Relaxed structures from a DFT study of N2O adsorbed on bare TiN(100)

They can include metastable forms and reference structures, such as a clean host or a free molecule. Learned potentials proposed many of the starting structures, and made any amorphous part.

A slab (N54OTi52), relaxed in r2SCAN+rVV10 with the first 52 atoms held:
107
Lattice="10.77 0 0 0 10.77 0 0 0 23" pbc="T T F"
N 0 0 5
Ti 2.071 0.414 5
N 4.142 0.828 5
Ti 6.213 1.243 5
N 8.285 1.657 5
Ti 10.356 2.071 5
N 1.657 2.485 5
Ti 3.728 2.9 5
N 5.799 3.314 5
Ti 7.87 3.728 5
N 9.941 4.142 5
Ti 1.243 4.557 5
N 3.314 4.971 5
Ti 5.385 5.385 5
N 7.456 5.799 5
Ti 9.527 6.213 5
N 0.828 6.628 5
Ti 2.9 7.042 5
N 4.971 7.456 5
Ti 7.042 7.87 5
N 9.113 8.285 5
Ti 0.414 8.699 5
N 2.485 9.113 5
Ti 4.557 9.527 5
N 6.628 9.941 5
Ti 8.699 10.356 5
Ti 0 0 7.112
N 2.071 0.414 7.112
Ti 4.142 0.828 7.112
N 6.213 1.243 7.112
Ti 8.285 1.657 7.112
N 10.356 2.071 7.112
Ti 1.657 2.485 7.112
N 3.728 2.9 7.112
Ti 5.799 3.314 7.112
N 7.87 3.728 7.112
Ti 9.941 4.142 7.112
N 1.243 4.557 7.112
Ti 3.314 4.971 7.112
N 5.385 5.385 7.112
Ti 7.456 5.799 7.112
N 9.527 6.213 7.112
Ti 0.828 6.628 7.112
N 2.9 7.042 7.112
Ti 4.971 7.456 7.112
N 7.042 7.87 7.112
Ti 9.113 8.285 7.112
N 0.414 8.699 7.112
Ti 2.485 9.113 7.112
N 4.557 9.527 7.112
Ti 6.628 9.941 7.112
N 8.699 10.356 7.112
N 0.002 0 9.238
Ti 2.084 0.416 9.215
N 4.147 0.827 9.242
Ti 6.216 1.225 9.229
N 8.288 1.652 9.239
Ti 10.361 2.07 9.217
N 1.658 2.486 9.236
Ti 3.729 2.899 9.222
N 5.801 3.309 9.236
Ti 7.869 3.726 9.21
N 9.938 4.15 9.242
Ti 1.242 4.559 9.227
N 3.311 4.972 9.237
Ti 5.378 5.383 9.221
N 7.454 5.8 9.236
Ti 9.521 6.244 9.227
N 0.824 6.631 9.243
Ti 2.888 7.042 9.221
N 4.971 7.455 9.24
Ti 7.067 7.886 9.217
Ti 0.38 8.695 9.226
N 2.483 9.113 9.243
Ti 4.582 9.53 9.227
Ti 8.692 10.327 9.219
N 9.115 8.283 9.276
N 6.631 9.939 9.277
Ti 0.019 0.008 11.219
Ti 4.14 0.827 11.238
Ti 8.294 1.671 11.224
Ti 1.658 2.489 11.229
Ti 5.801 3.307 11.227
Ti 9.942 4.136 11.228
Ti 3.311 4.973 11.231
Ti 7.453 5.779 11.218
Ti 0.82 6.635 11.239
Ti 4.961 7.447 11.226
Ti 2.498 9.113 11.228
N 7.001 7.806 11.265
N 8.742 10.418 11.265
N 2.079 0.417 11.374
N 6.219 1.244 11.385
N 10.363 2.077 11.374
N 3.728 2.902 11.378
N 7.871 3.727 11.374
N 1.24 4.557 11.379
N 5.377 5.378 11.372
N 9.521 6.202 11.358
N 2.891 7.04 11.377
N 0.423 8.712 11.357
N 4.558 9.521 11.388
Ti 6.594 9.965 11.396
Ti 9.081 8.305 11.578
N 8.174 8.91 13.187
O 7.099 9.627 13.452
N 9.028 8.346 13.822

A slab (N54OTi52), relaxed in r2SCAN+rVV10 with the first 52 atoms held:
107
Lattice="10.77 0 0 0 10.77 0 0 0 23" pbc="T T F"
N 0 0 5
Ti 2.071 0.414 5
N 4.142 0.828 5
Ti 6.213 1.243 5
N 8.285 1.657 5
Ti 10.356 2.071 5
N 1.657 2.485 5
Ti 3.728 2.9 5
N 5.799 3.314 5
Ti 7.87 3.728 5
N 9.941 4.142 5
Ti 1.243 4.557 5
N 3.314 4.971 5
Ti 5.385 5.385 5
N 7.456 5.799 5
Ti 9.527 6.213 5
N 0.828 6.628 5
Ti 2.9 7.042 5
N 4.971 7.456 5
Ti 7.042 7.87 5
N 9.113 8.285 5
Ti 0.414 8.699 5
N 2.485 9.113 5
Ti 4.557 9.527 5
N 6.628 9.941 5
Ti 8.699 10.356 5
Ti 0 0 7.112
N 2.071 0.414 7.112
Ti 4.142 0.828 7.112
N 6.213 1.243 7.112
Ti 8.285 1.657 7.112
N 10.356 2.071 7.112
Ti 1.657 2.485 7.112
N 3.728 2.9 7.112
Ti 5.799 3.314 7.112
N 7.87 3.728 7.112
Ti 9.941 4.142 7.112
N 1.243 4.557 7.112
Ti 3.314 4.971 7.112
N 5.385 5.385 7.112
Ti 7.456 5.799 7.112
N 9.527 6.213 7.112
Ti 0.828 6.628 7.112
N 2.9 7.042 7.112
Ti 4.971 7.456 7.112
N 7.042 7.87 7.112
Ti 9.113 8.285 7.112
N 0.414 8.699 7.112
Ti 2.485 9.113 7.112
N 4.557 9.527 7.112
Ti 6.628 9.941 7.112
N 8.699 10.356 7.112
Ti 2.048 0.41 9.23
N 4.135 0.826 9.237
Ti 6.211 1.25 9.22
N 8.283 1.657 9.239
Ti 10.359 2.042 9.227
N 1.655 2.48 9.242
Ti 3.728 2.898 9.222
N 5.8 3.316 9.236
Ti 7.869 3.74 9.22
N 9.941 4.143 9.243
Ti 1.244 4.542 9.215
N 3.314 4.969 9.236
Ti 5.387 5.385 9.226
N 7.459 5.804 9.242
Ti 9.524 6.245 9.225
N 0.829 6.625 9.239
Ti 2.899 7.037 9.218
N 4.979 7.459 9.241
Ti 7.071 7.876 9.228
Ti 0.386 8.708 9.222
N 2.481 9.109 9.239
Ti 4.553 9.528 9.21
N 6.628 9.944 9.237
Ti 8.717 10.333 9.219
N 9.113 8.284 9.283
N 10.767 10.766 9.274
Ti 4.135 0.827 11.228
Ti 8.272 1.663 11.225
Ti 1.658 2.49 11.239
Ti 5.8 3.317 11.231
Ti 9.942 4.13 11.228
Ti 3.317 4.969 11.229
Ti 7.465 5.808 11.238
Ti 0.836 6.606 11.221
Ti 4.967 7.454 11.228
Ti 2.498 9.1 11.225
Ti 6.606 9.945 11.219
N 0.484 8.644 11.259
N 8.624 10.403 11.256
Ti 0.026 0.049 11.44
N 2.069 0.409 11.389
N 6.205 1.25 11.372
N 10.352 2.07 11.391
N 3.73 2.899 11.377
N 7.869 3.736 11.374
N 1.246 4.548 11.375
N 5.385 5.387 11.379
N 9.536 6.203 11.354
N 2.907 7.034 11.374
N 7.036 7.875 11.364
N 4.555 9.527 11.373
Ti 9.131 8.314 11.553
N 9.777 9.29 13.154
N 10.411 10.256 13.518
O 9.19 8.265 13.731

A slab (N54OTi52), relaxed in r2SCAN+rVV10 with the first 52 atoms held:
107
Lattice="10.77 0 0 0 10.77 0 0 0 23" pbc="T T F"
N 0 0 5
Ti 2.071 0.414 5
N 4.142 0.828 5
Ti 6.213 1.243 5
N 8.285 1.657 5
Ti 10.356 2.071 5
N 1.657 2.485 5
Ti 3.728 2.9 5
N 5.799 3.314 5
Ti 7.87 3.728 5
N 9.941 4.142 5
Ti 1.243 4.557 5
N 3.314 4.971 5
Ti 5.385 5.385 5
N 7.456 5.799 5
Ti 9.527 6.213 5
N 0.828 6.628 5
Ti 2.9 7.042 5
N 4.971 7.456 5
Ti 7.042 7.87 5
N 9.113 8.285 5
Ti 0.414 8.699 5
N 2.485 9.113 5
Ti 4.557 9.527 5
N 6.628 9.941 5
Ti 8.699 10.356 5
Ti 0 0 7.112
N 2.071 0.414 7.112
Ti 4.142 0.828 7.112
N 6.213 1.243 7.112
Ti 8.285 1.657 7.112
N 10.356 2.071 7.112
Ti 1.657 2.485 7.112
N 3.728 2.9 7.112
Ti 5.799 3.314 7.112
N 7.87 3.728 7.112
Ti 9.941 4.142 7.112
N 1.243 4.557 7.112
Ti 3.314 4.971 7.112
N 5.385 5.385 7.112
Ti 7.456 5.799 7.112
N 9.527 6.213 7.112
Ti 0.828 6.628 7.112
N 2.9 7.042 7.112
Ti 4.971 7.456 7.112
N 7.042 7.87 7.112
Ti 9.113 8.285 7.112
N 0.414 8.699 7.112
Ti 2.485 9.113 7.112
N 4.557 9.527 7.112
Ti 6.628 9.941 7.112
N 8.699 10.356 7.112
Ti 2.071 0.413 9.221
N 4.144 0.829 9.237
Ti 6.214 1.251 9.218
N 8.283 1.662 9.246
Ti 10.354 2.065 9.22
N 1.654 2.487 9.237
Ti 3.725 2.901 9.222
N 5.801 3.317 9.24
Ti 7.863 3.779 9.222
N 9.937 4.146 9.242
Ti 1.233 4.556 9.217
N 3.322 4.974 9.245
Ti 5.431 5.394 9.223
N 7.457 5.801 9.22
Ti 9.479 6.226 9.246
N 0.818 6.625 9.249
Ti 2.904 7.042 9.216
N 4.977 7.457 9.242
Ti 7.068 7.828 9.245
N 9.112 8.281 9.227
Ti 0.397 8.693 9.239
N 2.484 9.11 9.238
Ti 4.562 9.53 9.22
N 6.632 9.933 9.249
Ti 8.702 10.326 9.236
N 10.767 10.766 9.241
Ti 0.002 0.006 11.232
Ti 4.143 0.829 11.229
Ti 8.286 1.646 11.229
Ti 1.656 2.491 11.229
Ti 5.802 3.316 11.23
Ti 9.935 4.146 11.231
Ti 3.305 4.971 11.229
Ti 0.846 6.622 11.233
Ti 4.976 7.454 11.231
Ti 2.486 9.108 11.229
Ti 6.62 9.957 11.233
N 7.873 3.709 11.341
N 5.365 5.379 11.342
N 9.548 6.198 11.347
N 7.019 7.884 11.347
Ti 9.111 8.281 11.306
N 2.072 0.416 11.378
N 6.212 1.248 11.377
N 10.354 2.07 11.375
N 3.726 2.902 11.375
N 1.241 4.555 11.377
N 2.905 7.04 11.377
N 0.434 8.7 11.37
N 4.558 9.531 11.375
N 8.694 10.369 11.371
Ti 7.447 5.787 11.849
O 7.439 5.773 13.487
N 9.121 8.293 13.52
N 9.136 8.314 14.619

A slab (N54OTi52), relaxed in rev-vdW-DF2 with the first 52 atoms held:
107
Lattice="10.7851 0 0 0 10.7851 0 0 0 23.0322" pbc="T T F"
N 0 0 5.007
Ti 2.074 0.415 5.007
N 4.148 0.829 5.007
Ti 6.222 1.245 5.007
N 8.297 1.659 5.007
Ti 10.37 2.074 5.007
N 1.659 2.489 5.007
Ti 3.733 2.904 5.007
N 5.807 3.319 5.007
Ti 7.881 3.733 5.007
N 9.955 4.148 5.007
Ti 1.245 4.563 5.007
N 3.319 4.978 5.007
Ti 5.393 5.393 5.007
N 7.466 5.807 5.007
Ti 9.54 6.222 5.007
N 0.829 6.637 5.007
Ti 2.904 7.052 5.007
N 4.978 7.466 5.007
Ti 7.052 7.881 5.007
N 9.126 8.297 5.007
Ti 0.415 8.711 5.007
N 2.489 9.126 5.007
Ti 4.563 9.54 5.007
N 6.637 9.955 5.007
Ti 8.711 10.37 5.007
Ti 0 0 7.122
N 2.074 0.415 7.122
Ti 4.148 0.829 7.122
N 6.222 1.245 7.122
Ti 8.297 1.659 7.122
N 10.37 2.074 7.122
Ti 1.659 2.489 7.122
N 3.733 2.904 7.122
Ti 5.807 3.319 7.122
N 7.881 3.733 7.122
Ti 9.955 4.148 7.122
N 1.245 4.563 7.122
Ti 3.319 4.978 7.122
N 5.393 5.393 7.122
Ti 7.466 5.807 7.122
N 9.54 6.222 7.122
Ti 0.829 6.637 7.122
N 2.904 7.052 7.122
Ti 4.978 7.466 7.122
N 7.052 7.881 7.122
Ti 9.126 8.297 7.122
N 0.415 8.711 7.122
Ti 2.489 9.126 7.122
N 4.563 9.54 7.122
Ti 6.637 9.955 7.122
N 8.711 10.37 7.122
Ti 2.086 0.417 9.224
Ti 6.225 1.226 9.238
Ti 10.375 2.074 9.225
N 1.661 2.49 9.249
Ti 3.734 2.903 9.23
N 5.809 3.313 9.25
Ti 7.88 3.731 9.219
Ti 1.244 4.566 9.235
Ti 5.386 5.391 9.228
N 7.464 5.808 9.25
Ti 9.534 6.251 9.235
Ti 2.893 7.052 9.229
Ti 7.075 7.897 9.228
Ti 0.383 8.707 9.234
Ti 4.588 9.544 9.236
Ti 8.704 10.343 9.23
N 0.002 0 9.251
N 4.153 0.828 9.256
N 8.299 1.655 9.251
N 9.952 4.155 9.254
N 3.316 4.979 9.25
N 0.825 6.64 9.256
N 4.978 7.466 9.252
N 9.128 8.294 9.29
N 2.487 9.126 9.256
N 6.64 9.953 9.289
Ti 0.019 0.009 11.234
Ti 8.306 1.671 11.238
Ti 1.66 2.493 11.243
Ti 5.809 3.312 11.241
Ti 9.956 4.144 11.242
Ti 3.315 4.978 11.245
Ti 7.463 5.788 11.233
Ti 4.969 7.456 11.239
Ti 2.499 9.126 11.241
Ti 4.145 0.83 11.251
Ti 0.823 6.643 11.252
N 7.01 7.817 11.282
N 8.754 10.433 11.282
N 2.082 0.418 11.389
N 6.228 1.246 11.399
N 10.377 2.08 11.387
N 3.733 2.905 11.392
N 7.881 3.732 11.387
N 1.241 4.563 11.393
N 5.385 5.385 11.387
N 9.534 6.209 11.372
N 2.895 7.051 11.39
N 0.426 8.725 11.371
N 4.564 9.535 11.401
Ti 6.604 9.978 11.409
Ti 9.097 8.314 11.561
N 8.197 8.915 13.207
O 7.111 9.639 13.47
N 9.053 8.351 13.85

A slab (N54OTi52), relaxed in vdW-DF2 with the first 52 atoms held:
107
Lattice="11.0371 0 0 0 11.0371 0 0 0 23.5704" pbc="T T F"
N 0 0 5.124
Ti 2.122 0.424 5.124
N 4.245 0.849 5.124
Ti 6.367 1.274 5.124
N 8.491 1.698 5.124
Ti 10.613 2.122 5.124
N 1.698 2.547 5.124
Ti 3.821 2.972 5.124
N 5.943 3.396 5.124
Ti 8.065 3.821 5.124
N 10.188 4.245 5.124
Ti 1.274 4.67 5.124
N 3.396 5.094 5.124
Ti 5.519 5.519 5.124
N 7.641 5.943 5.124
Ti 9.763 6.367 5.124
N 0.849 6.792 5.124
Ti 2.972 7.217 5.124
N 5.094 7.641 5.124
Ti 7.217 8.065 5.124
N 9.339 8.491 5.124
Ti 0.424 8.915 5.124
N 2.547 9.339 5.124
Ti 4.67 9.763 5.124
N 6.792 10.188 5.124
Ti 8.915 10.613 5.124
Ti 0 0 7.288
N 2.122 0.424 7.288
Ti 4.245 0.849 7.288
N 6.367 1.274 7.288
Ti 8.491 1.698 7.288
N 10.613 2.122 7.288
Ti 1.698 2.547 7.288
N 3.821 2.972 7.288
Ti 5.943 3.396 7.288
N 8.065 3.821 7.288
Ti 10.188 4.245 7.288
N 1.274 4.67 7.288
Ti 3.396 5.094 7.288
N 5.519 5.519 7.288
Ti 7.641 5.943 7.288
N 9.763 6.367 7.288
Ti 0.849 6.792 7.288
N 2.972 7.217 7.288
Ti 5.094 7.641 7.288
N 7.217 8.065 7.288
Ti 9.339 8.491 7.288
N 0.424 8.915 7.288
Ti 2.547 9.339 7.288
N 4.67 9.763 7.288
Ti 6.792 10.188 7.288
N 8.915 10.613 7.288
Ti 2.133 0.423 9.444
Ti 10.615 2.115 9.446
Ti 3.823 2.975 9.448
Ti 8.065 3.815 9.442
Ti 1.272 4.669 9.447
Ti 5.519 5.53 9.444
Ti 2.964 7.22 9.445
N 6.795 10.187 9.432
N 4.248 0.847 9.479
Ti 6.378 1.218 9.455
N 8.491 1.692 9.482
N 1.699 2.545 9.477
N 5.947 3.389 9.486
N 10.184 4.246 9.479
N 3.398 5.098 9.477
N 7.638 5.953 9.491
Ti 9.755 6.391 9.472
N 0.844 6.795 9.481
N 5.098 7.646 9.482
Ti 7.233 8.125 9.486
N 9.335 8.491 9.466
Ti 0.386 8.912 9.468
N 2.551 9.34 9.487
Ti 4.732 9.773 9.454
Ti 8.863 10.579 9.486
N 11.029 11.033 9.49
Ti 0.02 0.014 11.516
Ti 4.247 0.845 11.511
Ti 8.487 1.688 11.513
Ti 1.699 2.551 11.512
Ti 5.942 3.402 11.512
Ti 10.182 4.244 11.512
Ti 3.404 5.096 11.512
Ti 7.633 5.921 11.517
Ti 0.858 6.786 11.514
Ti 5.101 7.652 11.513
Ti 2.536 9.336 11.511
N 2.127 0.426 11.645
N 6.361 1.291 11.619
N 10.617 2.121 11.645
N 3.824 2.974 11.643
N 8.062 3.816 11.646
N 1.276 4.668 11.646
N 5.517 5.519 11.646
N 9.764 6.345 11.64
N 2.97 7.219 11.644
N 7.198 8.048 11.626
Ti 9.332 8.495 11.604
N 0.442 8.92 11.641
N 4.652 9.762 11.619
N 8.923 10.638 11.626
Ti 6.771 10.203 12.192
N 9.371 8.471 13.884
O 6.758 10.21 13.859
N 9.414 8.447 14.99

A slab (N54OTi52), relaxed in rev-vdW-DF2 with the first 52 atoms held:
107
Lattice="10.7851 0 0 0 10.7851 0 0 0 23.0322" pbc="T T F"
N 0 0 5.007
Ti 2.074 0.415 5.007
N 4.148 0.829 5.007
Ti 6.222 1.245 5.007
N 8.297 1.659 5.007
Ti 10.37 2.074 5.007
N 1.659 2.489 5.007
Ti 3.733 2.904 5.007
N 5.807 3.319 5.007
Ti 7.881 3.733 5.007
N 9.955 4.148 5.007
Ti 1.245 4.563 5.007
N 3.319 4.978 5.007
Ti 5.393 5.393 5.007
N 7.466 5.807 5.007
Ti 9.54 6.222 5.007
N 0.829 6.637 5.007
Ti 2.904 7.052 5.007
N 4.978 7.466 5.007
Ti 7.052 7.881 5.007
N 9.126 8.297 5.007
Ti 0.415 8.711 5.007
N 2.489 9.126 5.007
Ti 4.563 9.54 5.007
N 6.637 9.955 5.007
Ti 8.711 10.37 5.007
Ti 0 0 7.122
N 2.074 0.415 7.122
Ti 4.148 0.829 7.122
N 6.222 1.245 7.122
Ti 8.297 1.659 7.122
N 10.37 2.074 7.122
Ti 1.659 2.489 7.122
N 3.733 2.904 7.122
Ti 5.807 3.319 7.122
N 7.881 3.733 7.122
Ti 9.955 4.148 7.122
N 1.245 4.563 7.122
Ti 3.319 4.978 7.122
N 5.393 5.393 7.122
Ti 7.466 5.807 7.122
N 9.54 6.222 7.122
Ti 0.829 6.637 7.122
N 2.904 7.052 7.122
Ti 4.978 7.466 7.122
N 7.052 7.881 7.122
Ti 9.126 8.297 7.122
N 0.415 8.711 7.122
Ti 2.489 9.126 7.122
N 4.563 9.54 7.122
Ti 6.637 9.955 7.122
N 8.711 10.37 7.122
Ti 2.074 0.414 9.23
Ti 6.222 1.252 9.226
Ti 10.369 2.069 9.228
Ti 3.731 2.904 9.23
Ti 7.874 3.783 9.229
Ti 1.236 4.563 9.226
Ti 5.438 5.401 9.23
N 7.467 5.809 9.237
Ti 2.908 7.052 9.225
N 9.125 8.293 9.239
Ti 0.397 8.705 9.248
Ti 4.567 9.543 9.229
Ti 8.714 10.342 9.244
N 4.15 0.83 9.25
N 8.295 1.664 9.258
N 1.657 2.49 9.25
N 5.809 3.321 9.253
N 9.951 4.152 9.255
N 3.326 4.981 9.258
Ti 9.493 6.234 9.253
N 0.82 6.634 9.261
N 4.984 7.468 9.255
Ti 7.078 7.841 9.253
N 2.487 9.123 9.252
N 6.641 9.947 9.261
N 10.783 10.781 9.254
Ti 0.002 0.006 11.245
Ti 4.148 0.83 11.243
Ti 8.297 1.65 11.242
Ti 1.658 2.494 11.243
Ti 5.809 3.32 11.244
Ti 9.949 4.152 11.245
Ti 3.312 4.978 11.242
Ti 0.846 6.631 11.246
Ti 4.984 7.465 11.245
Ti 2.49 9.122 11.243
Ti 6.629 9.97 11.246
Ti 9.124 8.293 11.32
N 2.075 0.417 11.392
N 6.221 1.25 11.39
N 10.368 2.073 11.389
N 3.731 2.907 11.389
N 7.884 3.714 11.356
N 1.242 4.562 11.39
N 5.373 5.386 11.356
N 9.562 6.208 11.362
N 2.909 7.05 11.39
N 7.03 7.895 11.363
N 0.434 8.712 11.383
N 4.564 9.544 11.389
N 8.707 10.384 11.384
Ti 7.458 5.795 11.86
O 7.445 5.774 13.509
N 9.147 8.323 13.538
N 9.175 8.365 14.644

A slab (N54OTi52), relaxed in vdW-DF2 with the first 52 atoms held:
107
Lattice="11.0371 0 0 0 11.0371 0 0 0 23.5704" pbc="T T F"
N 0 0 5.124
Ti 2.122 0.424 5.124
N 4.245 0.849 5.124
Ti 6.367 1.274 5.124
N 8.491 1.698 5.124
Ti 10.613 2.122 5.124
N 1.698 2.547 5.124
Ti 3.821 2.972 5.124
N 5.943 3.396 5.124
Ti 8.065 3.821 5.124
N 10.188 4.245 5.124
Ti 1.274 4.67 5.124
N 3.396 5.094 5.124
Ti 5.519 5.519 5.124
N 7.641 5.943 5.124
Ti 9.763 6.367 5.124
N 0.849 6.792 5.124
Ti 2.972 7.217 5.124
N 5.094 7.641 5.124
Ti 7.217 8.065 5.124
N 9.339 8.491 5.124
Ti 0.424 8.915 5.124
N 2.547 9.339 5.124
Ti 4.67 9.763 5.124
N 6.792 10.188 5.124
Ti 8.915 10.613 5.124
Ti 0 0 7.288
N 2.122 0.424 7.288
Ti 4.245 0.849 7.288
N 6.367 1.274 7.288
Ti 8.491 1.698 7.288
N 10.613 2.122 7.288
Ti 1.698 2.547 7.288
N 3.821 2.972 7.288
Ti 5.943 3.396 7.288
N 8.065 3.821 7.288
Ti 10.188 4.245 7.288
N 1.274 4.67 7.288
Ti 3.396 5.094 7.288
N 5.519 5.519 7.288
Ti 7.641 5.943 7.288
N 9.763 6.367 7.288
Ti 0.849 6.792 7.288
N 2.972 7.217 7.288
Ti 5.094 7.641 7.288
N 7.217 8.065 7.288
Ti 9.339 8.491 7.288
N 0.424 8.915 7.288
Ti 2.547 9.339 7.288
N 4.67 9.763 7.288
Ti 6.792 10.188 7.288
N 8.915 10.613 7.288
Ti 2.123 0.423 9.448
Ti 6.37 1.284 9.443
Ti 10.609 2.115 9.446
Ti 3.817 2.974 9.448
Ti 1.262 4.67 9.443
N 7.642 5.946 9.432
Ti 2.977 7.216 9.442
Ti 4.677 9.766 9.446
N 4.247 0.85 9.477
N 8.489 1.702 9.487
N 1.694 2.549 9.477
N 5.944 3.399 9.479
Ti 8.056 3.883 9.454
N 10.183 4.249 9.482
N 3.404 5.098 9.486
Ti 5.575 5.529 9.456
Ti 9.704 6.384 9.486
N 0.839 6.789 9.491
N 5.1 7.642 9.482
Ti 7.25 8.014 9.485
N 9.338 8.487 9.466
Ti 0.402 8.906 9.472
N 2.546 9.335 9.479
N 6.796 10.18 9.49
Ti 8.917 10.575 9.468
N 11.034 11.032 9.481
Ti 0.006 0.009 11.514
Ti 4.241 0.85 11.512
Ti 8.493 1.687 11.512
Ti 1.696 2.555 11.512
Ti 5.947 3.398 11.512
Ti 10.177 4.253 11.513
Ti 3.39 5.093 11.512
Ti 0.871 6.784 11.517
Ti 5.104 7.638 11.514
Ti 2.548 9.333 11.512
Ti 6.778 10.207 11.516
N 2.123 0.427 11.646
N 6.366 1.278 11.645
N 10.61 2.121 11.644
N 3.818 2.975 11.643
N 8.067 3.803 11.619
N 1.272 4.668 11.646
N 5.502 5.512 11.62
N 9.781 6.349 11.626
N 2.976 7.213 11.646
N 7.192 8.074 11.627
Ti 9.334 8.483 11.604
N 0.447 8.915 11.64
N 4.671 9.768 11.645
N 8.909 10.629 11.641
Ti 7.626 5.923 12.193
O 7.62 5.911 13.86
N 9.36 8.527 13.882
N 9.381 8.57 14.989
